Relaxed crystal structures

Al16Ti7OsO40 (Fmm2), relaxed in r2SCAN:
{"group": "Fmm2", "cell": {"a": 7.207, "b": 19.351, "c": 18.731}, "sites": [["Al", "8c", 0, 0.0968, 0], ["Al", "8c", 0, 0.0976, 0.4993], ["Al", "8c", 0, 0.1533, 0.6404], ["Al", "8c", 0, 0.1544, 0.138], ["Al", "16e", 0.2465, 0.0973, 0.7502], ["Al", "16e", 0.2495, 0.1528, 0.8903], ["Ti", "4a", 0, 0, 0.6595], ["Ti", "8b", 0.25, 0.25, 0.228], ["Ti", "8c", 0, 0.2496, 0.4767], ["Ti", "8d", 0.2493, 0, 0.9122], ["Os", "4a", 0, 0, 0.1672], ["O", "4a", 0, 0, 0.4513], ["O", "4a", 0, 0, 0.953], ["O", "8b", 0.25, 0.25, 0.4372], ["O", "8c", 0, 0.0674, 0.5914], ["O", "8c", 0, 0.0696, 0.0924], ["O", "8c", 0, 0.0874, 0.2296], ["O", "8c", 0, 0.0947, 0.7257], ["O", "8c", 0, 0.1579, 0.4136], ["O", "8c", 0, 0.1587, 0.9132], ["O", "8c", 0, 0.1843, 0.0463], ["O", "8c", 0, 0.1838, 0.5476], ["O", "8c", 0, 0.2487, 0.6876], ["O", "8d", 0.2389, 0, 0.7031], ["O", "16e", 0.2458, 0.0665, 0.8424], ["O", "16e", 0.2463, 0.1583, 0.1644], ["O", "16e", 0.2463, 0.1836, 0.2978], ["O", "16e", 0.2499, 0.0919, 0.9758]]}

Al16Ti7TaO40 (Fmm2), relaxed in r2SCAN:
{"group": "Fmm2", "cell": {"a": 7.195, "b": 19.442, "c": 18.741}, "sites": [["Al", "8c", 0, 0.0972, 0], ["Al", "8c", 0, 0.0984, 0.4985], ["Al", "8c", 0, 0.1522, 0.1397], ["Al", "8c", 0, 0.1566, 0.6395], ["Al", "16e", 0.2469, 0.1001, 0.2516], ["Al", "16e", 0.2498, 0.153, 0.8906], ["Ti", "4a", 0, 0, 0.1624], ["Ti", "8b", 0.25, 0.25, 0.2274], ["Ti", "8c", 0, 0.2493, 0.9775], ["Ti", "8d", 0.25, 0, 0.4121], ["Ta", "4a", 0, 0, 0.6646], ["O", "4a", 0, 0, 0.452], ["O", "4a", 0, 0, 0.9519], ["O", "8b", 0.25, 0.25, 0.438], ["O", "8c", 0, 0.0669, 0.0919], ["O", "8c", 0, 0.0672, 0.5915], ["O", "8c", 0, 0.0912, 0.7269], ["O", "8c", 0, 0.0922, 0.2266], ["O", "8c", 0, 0.1583, 0.414], ["O", "8c", 0, 0.1582, 0.9143], ["O", "8c", 0, 0.1836, 0.0479], ["O", "8c", 0, 0.1836, 0.5473], ["O", "8c", 0, 0.2498, 0.6866], ["O", "8d", 0.2492, 0, 0.7037], ["O", "16e", 0.2492, 0.1575, 0.6643], ["O", "16e", 0.2499, 0.0667, 0.8424], ["O", "16e", 0.2498, 0.0918, 0.4762], ["O", "16e", 0.2497, 0.1838, 0.7987]]}

AuAl16Ti7O40 (Fmm2), relaxed in r2SCAN:
{"group": "Fmm2", "cell": {"a": 7.233, "b": 19.327, "c": 18.773}, "sites": [["Au", "4a", 0, 0, 0], ["Al", "8c", 0, 0.0973, 0.3393], ["Al", "8c", 0, 0.0976, 0.8371], ["Al", "8c", 0, 0.1538, 0.4802], ["Al", "8c", 0, 0.1566, 0.9775], ["Al", "16e", 0.2459, 0.0962, 0.5898], ["Al", "16e", 0.2495, 0.153, 0.2295], ["Ti", "4a", 0, 0, 0.5002], ["Ti", "8b", 0.25, 0.25, 0.0672], ["Ti", "8c", 0, 0.249, 0.3156], ["Ti", "8d", 0.2499, 0, 0.252], ["O", "4a", 0, 0, 0.2916], ["O", "4a", 0, 0, 0.7919], ["O", "8b", 0.25, 0.25, 0.2762], ["O", "8c", 0, 0.0676, 0.4317], ["O", "8c", 0, 0.0736, 0.9303], ["O", "8c", 0, 0.0861, 0.0665], ["O", "8c", 0, 0.0978, 0.5654], ["O", "8c", 0, 0.158, 0.2533], ["O", "8c", 0, 0.1586, 0.7521], ["O", "8c", 0, 0.1838, 0.3869], ["O", "8c", 0, 0.1849, 0.8851], ["O", "8c", 0, 0.2489, 0.5269], ["O", "8d", 0.2244, 0, 0.5501], ["O", "16e", 0.2419, 0.1832, 0.1369], ["O", "16e", 0.2462, 0.1591, 0.0036], ["O", "16e", 0.2472, 0.0666, 0.6824], ["O", "16e", 0.2498, 0.0921, 0.315]]}

Al16Ti7TcO40 (Fmm2), relaxed in r2SCAN:
{"group": "Fmm2", "cell": {"a": 7.205, "b": 19.382, "c": 18.711}, "sites": [["Al", "8c", 0, 0.0973, 0], ["Al", "8c", 0, 0.0976, 0.4991], ["Al", "8c", 0, 0.1532, 0.6403], ["Al", "8c", 0, 0.1546, 0.1392], ["Al", "16e", 0.2471, 0.0976, 0.7501], ["Al", "16e", 0.2496, 0.1527, 0.8904], ["Ti", "4a", 0, 0, 0.6593], ["Ti", "8b", 0.25, 0.25, 0.2281], ["Ti", "8c", 0, 0.2497, 0.4771], ["Ti", "8d", 0.2493, 0, 0.9121], ["Tc", "4a", 0, 0, 0.1657], ["O", "4a", 0, 0, 0.4512], ["O", "4a", 0, 0, 0.9528], ["O", "8b", 0.25, 0.25, 0.4375], ["O", "8c", 0, 0.0674, 0.5913], ["O", "8c", 0, 0.07, 0.0928], ["O", "8c", 0, 0.0895, 0.2285], ["O", "8c", 0, 0.0941, 0.7257], ["O", "8c", 0, 0.1579, 0.4136], ["O", "8c", 0, 0.1585, 0.9135], ["O", "8c", 0, 0.1845, 0.0469], ["O", "8c", 0, 0.1837, 0.5476], ["O", "8c", 0, 0.2495, 0.6879], ["O", "8d", 0.2398, 0, 0.7021], ["O", "16e", 0.2469, 0.0665, 0.8423], ["O", "16e", 0.248, 0.1587, 0.1643], ["O", "16e", 0.248, 0.1836, 0.298], ["O", "16e", 0.2498, 0.0919, 0.9759]]}

Al15RhTi8O40 (Cm), relaxed in r2SCAN:
{"group": "Cm", "cell": {"a": 18.741, "b": 7.245, "c": 13.446, "beta": 134.07}, "sites": [["Al", "2a", 0, 0, 0], ["Al", "2a", 0.0837, 0, 0.8926], ["Al", "2a", 0.1914, 0, 0.3929], ["Al", "2a", 0.389, 0, 0.5061], ["Al", "2a", 0.5855, 0, 0.8959], ["Al", "2a", 0.6929, 0, 0.3946], ["Al", "2a", 0.8891, 0, 0.5068], ["Al", "4b", 0.1397, 0.2498, 0.5069], ["Al", "4b", 0.2488, 0.2498, 0.0071], ["Al", "4b", 0.331, 0.2543, 0.8927], ["Al", "4b", 0.4431, 0.2497, 0.3955], ["Rh", "2a", 0.4966, 0, 0.0087], ["Ti", "2a", 0.2596, 0, 0.2012], ["Ti", "2a", 0.3223, 0, 0.6982], ["Ti", "2a", 0.7619, 0, 0.2035], ["Ti", "2a", 0.822, 0, 0.6989], ["Ti", "4b", 0.0075, 0.247, 0.201], ["Ti", "4b", 0.0733, 0.2504, 0.7002], ["O", "2a", 0.0343, 0, 0.7011], ["O", "2a", 0.0517, 0, 0.2105], ["O", "2a", 0.1229, 0, 0.0663], ["O", "2a", 0.1681, 0, 0.5176], ["O", "2a", 0.2307, 0, 0.0165], ["O", "2a", 0.2547, 0, 0.3329], ["O", "2a", 0.3267, 0, 0.5669], ["O", "2a", 0.3459, 0, 0.8838], ["O", "2a", 0.4148, 0, 0.3856], ["O", "2a", 0.4595, 0, 0.8299], ["O", "2a", 0.5339, 0, 0.7009], ["O", "2a", 0.5479, 0, 0.2073], ["O", "2a", 0.6277, 0, 0.0706], ["O", "2a", 0.6684, 0, 0.5187], ["O", "2a", 0.7316, 0, 0.0172], ["O", "2a", 0.7552, 0, 0.3336], ["O", "2a", 0.8265, 0, 0.5667], ["O", "2a", 0.8431, 0, 0.8728], ["O", "2a", 0.9153, 0, 0.3862], ["O", "2a", 0.9595, 0, 0.8299], ["O", "4b", 0.0049, 0.2486, 0.3342], ["O", "4b", 0.0774, 0.2504, 0.568], ["O", "4b", 0.1019, 0.2503, 0.8846], ["O", "4b", 0.1648, 0.2511, 0.3858], ["O", "4b", 0.2091, 0.2501, 0.8333], ["O", "4b", 0.2839, 0.2481, 0.6999], ["O", "4b", 0.3, 0.2483, 0.2018], ["O", "4b", 0.3714, 0.2526, 0.0673], ["O", "4b", 0.4181, 0.2499, 0.5174], ["O", "4b", 0.4762, 0.2687, 0.0134]]}

PtAl16Ti7O40 (Fmm2), relaxed in r2SCAN:
{"group": "Fmm2", "cell": {"a": 7.217, "b": 19.37, "c": 18.72}, "sites": [["Pt", "4a", 0, 0, 0], ["Al", "8c", 0, 0.0961, 0.1667], ["Al", "8c", 0, 0.0985, 0.6698], ["Al", "8c", 0, 0.1536, 0.5277], ["Al", "8c", 0, 0.1559, 0.0293], ["Al", "16e", 0.2456, 0.0971, 0.418], ["Al", "16e", 0.2488, 0.1525, 0.2776], ["Ti", "4a", 0, 0, 0.5123], ["Ti", "8b", 0.25, 0.25, 0.4396], ["Ti", "8c", 0, 0.25, 0.1916], ["Ti", "8d", 0.2487, 0, 0.2556], ["O", "4a", 0, 0, 0.2133], ["O", "4a", 0, 0, 0.7177], ["O", "8b", 0.25, 0.25, 0.2309], ["O", "8c", 0, 0.0682, 0.5781], ["O", "8c", 0, 0.0724, 0.0731], ["O", "8c", 0, 0.0864, 0.9367], ["O", "8c", 0, 0.0944, 0.4428], ["O", "8c", 0, 0.1576, 0.7546], ["O", "8c", 0, 0.1589, 0.2547], ["O", "8c", 0, 0.1843, 0.1217], ["O", "8c", 0, 0.1844, 0.6205], ["O", "8c", 0, 0.2492, 0.4802], ["O", "8d", 0.2361, 0, 0.4686], ["O", "16e", 0.243, 0.0663, 0.3256], ["O", "16e", 0.2459, 0.1834, 0.87], ["O", "16e", 0.247, 0.1589, 0.003], ["O", "16e", 0.2496, 0.092, 0.1923]]}

Al16Ti7NbO40 (Fmm2), relaxed in r2SCAN:
{"group": "Fmm2", "cell": {"a": 7.194, "b": 19.426, "c": 18.739}, "sites": [["Al", "8c", 0, 0.0968, 0], ["Al", "8c", 0, 0.0984, 0.4981], ["Al", "8c", 0, 0.152, 0.1395], ["Al", "8c", 0, 0.1555, 0.6392], ["Al", "16e", 0.2475, 0.0994, 0.2508], ["Al", "16e", 0.2496, 0.153, 0.8903], ["Ti", "4a", 0, 0, 0.1632], ["Ti", "8b", 0.25, 0.25, 0.2274], ["Ti", "8c", 0, 0.2492, 0.9774], ["Ti", "8d", 0.25, 0, 0.4116], ["Nb", "4a", 0, 0, 0.664], ["O", "4a", 0, 0, 0.451], ["O", "4a", 0, 0, 0.9517], ["O", "8b", 0.25, 0.25, 0.4377], ["O", "8c", 0, 0.0667, 0.092], ["O", "8c", 0, 0.0676, 0.5902], ["O", "8c", 0, 0.093, 0.2265], ["O", "8c", 0, 0.0926, 0.7266], ["O", "8c", 0, 0.1583, 0.4135], ["O", "8c", 0, 0.1584, 0.9137], ["O", "8c", 0, 0.1834, 0.0475], ["O", "8c", 0, 0.184, 0.547], ["O", "8c", 0, 0.2497, 0.6871], ["O", "8d", 0.2485, 0, 0.2048], ["O", "16e", 0.2494, 0.1581, 0.6638], ["O", "16e", 0.2496, 0.0668, 0.8421], ["O", "16e", 0.2499, 0.0919, 0.9757], ["O", "16e", 0.25, 0.1839, 0.2981]]}

Al16Ti7NbO40 (Fmm2), relaxed in r2SCANh:
{"group": "Fmm2", "cell": {"a": 7.177, "b": 19.355, "c": 18.697}, "sites": [["Al", "8c", 0, 0.0964, 0], ["Al", "8c", 0, 0.0987, 0.4979], ["Al", "8c", 0, 0.1527, 0.1398], ["Al", "8c", 0, 0.154, 0.6383], ["Al", "16e", 0.248, 0.0986, 0.2503], ["Al", "16e", 0.2496, 0.153, 0.89], ["Ti", "4a", 0, 0, 0.1635], ["Ti", "8b", 0.25, 0.25, 0.2275], ["Ti", "8c", 0, 0.2489, 0.9772], ["Ti", "8d", 0.2497, 0, 0.4113], ["Nb", "4a", 0, 0, 0.6638], ["O", "4a", 0, 0, 0.4498], ["O", "4a", 0, 0, 0.9518], ["O", "8b", 0.25, 0.25, 0.4377], ["O", "8c", 0, 0.0663, 0.0928], ["O", "8c", 0, 0.0685, 0.5886], ["O", "8c", 0, 0.0925, 0.7268], ["O", "8c", 0, 0.0941, 0.226], ["O", "8c", 0, 0.1586, 0.4132], ["O", "8c", 0, 0.1586, 0.9133], ["O", "8c", 0, 0.1827, 0.0471], ["O", "8c", 0, 0.1851, 0.5466], ["O", "8c", 0, 0.2495, 0.1877], ["O", "8d", 0.2427, 0, 0.2065], ["O", "16e", 0.2486, 0.1587, 0.6635], ["O", "16e", 0.2498, 0.0668, 0.8421], ["O", "16e", 0.2496, 0.0918, 0.9752], ["O", "16e", 0.2498, 0.184, 0.7976]]}

Al16Ti7RuO40 (Fmm2), relaxed in r2SCAN:
{"group": "Fmm2", "cell": {"a": 7.208, "b": 19.316, "c": 18.723}, "sites": [["Al", "8c", 0, 0.0964, 0], ["Al", "8c", 0, 0.0976, 0.4993], ["Al", "8c", 0, 0.1534, 0.6406], ["Al", "8c", 0, 0.1536, 0.1384], ["Al", "16e", 0.247, 0.0968, 0.75], ["Al", "16e", 0.2496, 0.1528, 0.8903], ["Ti", "4a", 0, 0, 0.6598], ["Ti", "8b", 0.25, 0.25, 0.2279], ["Ti", "8c", 0, 0.2499, 0.477], ["Ti", "8d", 0.2497, 0, 0.9124], ["Ru", "4a", 0, 0, 0.167], ["O", "4a", 0, 0, 0.4515], ["O", "4a", 0, 0, 0.953], ["O", "8b", 0.25, 0.25, 0.4374], ["O", "8c", 0, 0.0673, 0.5915], ["O", "8c", 0, 0.0687, 0.0926], ["O", "8c", 0, 0.0874, 0.2291], ["O", "8c", 0, 0.0943, 0.7258], ["O", "8c", 0, 0.158, 0.4137], ["O", "8c", 0, 0.1586, 0.9133], ["O", "8c", 0, 0.1838, 0.0466], ["O", "8c", 0, 0.184, 0.5477], ["O", "8c", 0, 0.2487, 0.6877], ["O", "8d", 0.2398, 0, 0.7032], ["O", "16e", 0.2464, 0.0664, 0.8425], ["O", "16e", 0.2462, 0.1834, 0.2977], ["O", "16e", 0.2466, 0.1581, 0.1643], ["O", "16e", 0.25, 0.0919, 0.4759]]}

AgAl16Ti7O40 (Fmm2), relaxed in r2SCAN:
{"group": "Fmm2", "cell": {"a": 7.235, "b": 19.289, "c": 18.765}, "sites": [["Ag", "4a", 0, 0, 0], ["Al", "8c", 0, 0.097, 0.1636], ["Al", "8c", 0, 0.0973, 0.6613], ["Al", "8c", 0, 0.1538, 0.5204], ["Al", "8c", 0, 0.1553, 0.022], ["Al", "16e", 0.2465, 0.0959, 0.4111], ["Al", "16e", 0.2494, 0.1531, 0.7712], ["Ti", "4a", 0, 0, 0.5002], ["Ti", "8b", 0.25, 0.25, 0.4336], ["Ti", "8c", 0, 0.2494, 0.6847], ["Ti", "8d", 0.2493, 0, 0.7487], ["O", "4a", 0, 0, 0.2089], ["O", "4a", 0, 0, 0.7089], ["O", "8b", 0.25, 0.25, 0.2241], ["O", "8c", 0, 0.0675, 0.5689], ["O", "8c", 0, 0.0729, 0.0704], ["O", "8c", 0, 0.0884, 0.9342], ["O", "8c", 0, 0.0966, 0.435], ["O", "8c", 0, 0.1584, 0.2483], ["O", "8c", 0, 0.1583, 0.7473], ["O", "8c", 0, 0.1842, 0.1149], ["O", "8c", 0, 0.1841, 0.6136], ["O", "8c", 0, 0.2494, 0.4735], ["O", "8d", 0.2281, 0, 0.4517], ["O", "16e", 0.2435, 0.1832, 0.8637], ["O", "16e", 0.2482, 0.0666, 0.3183], ["O", "16e", 0.2476, 0.159, 0.997], ["O", "16e", 0.2496, 0.0921, 0.6856]]}
